Relaxed surfaces of VNb2O3 (P4/mmm)

Miller indices refer to the conventional cell with roughly a = 4.1 Å, c = 4.2 Å. A slab's termination, or an adsorbate's site, needn't be the most stable one. Unless it was free, the lattice is the bulk crystal's, which may come from another functional.

A (100) slab (12 Nb, 18 O and 6 V atoms), relaxed in r2SCAN with the first 12 atoms held:
36
Lattice="5.8501 0 0 -0.0721 5.8497 0 0 0 25.1852" pbc="T T F"
Nb 2.925 0 11.552
O 1.444 1.462 11.552
O 4.37 1.462 11.552
Nb -0.036 2.925 11.552
O 1.408 4.387 11.552
O 4.333 4.387 11.552
O 0 0 13.633
Nb 1.444 1.462 13.633
V 4.37 1.462 13.633
O 2.889 2.925 13.633
V 1.408 4.387 13.633
Nb 4.333 4.387 13.633
O 1.444 1.462 7.425
O 4.333 4.387 7.425
O 4.37 1.462 7.546
O 1.408 4.387 7.546
Nb 2.925 0 7.594
Nb -0.036 2.925 7.594
Nb 1.444 1.462 9.451
V 4.37 1.462 9.475
V 1.408 4.387 9.475
Nb 4.333 4.387 9.451
O 0 0 9.562
O 2.889 2.925 9.562
O 4.37 1.462 15.722
O 1.408 4.387 15.722
Nb 2.925 0 15.819
O 1.444 1.462 15.753
Nb -0.036 2.925 15.819
O 4.333 4.387 15.753
V 4.37 1.462 17.731
V 1.408 4.387 17.731
Nb 1.444 1.462 17.759
Nb 4.333 4.387 17.759
O 0 0 18.163
O 2.889 2.925 18.163

A (001) slab (12 Nb, 18 O and 6 V atoms), relaxed in r2SCAN with the first 12 atoms held:
36
Lattice="5.8861 0 0 0 5.8861 0 0 0 25.0577" pbc="T T F"
O 0 0 11.501
Nb 1.472 1.472 11.501
Nb 4.415 1.472 11.501
O 2.943 2.943 11.501
Nb 1.472 4.415 11.501
Nb 4.415 4.415 11.501
V 2.943 0 13.557
O 1.472 1.472 13.557
O 4.415 1.472 13.557
V 0 2.943 13.557
O 1.472 4.415 13.557
O 4.415 4.415 13.557
O 0 0 7.004
O 2.943 2.943 7.004
Nb 1.472 1.472 7.44
Nb 4.415 1.472 7.44
Nb 1.472 4.415 7.44
Nb 4.415 4.415 7.44
V 2.943 0 9.386
O 1.472 1.472 9.395
O 4.415 1.472 9.395
V 0 2.943 9.386
O 1.472 4.415 9.395
O 4.415 4.415 9.395
O 0 0 15.575
O 2.943 2.943 15.575
Nb 1.472 1.472 15.671
Nb 4.415 1.472 15.671
Nb 1.472 4.415 15.671
Nb 4.415 4.415 15.671
V 2.943 0 17.626
O 1.472 1.472 17.633
O 4.415 1.472 17.633
V 0 2.943 17.626
O 1.472 4.415 17.633
O 4.415 4.415 17.633
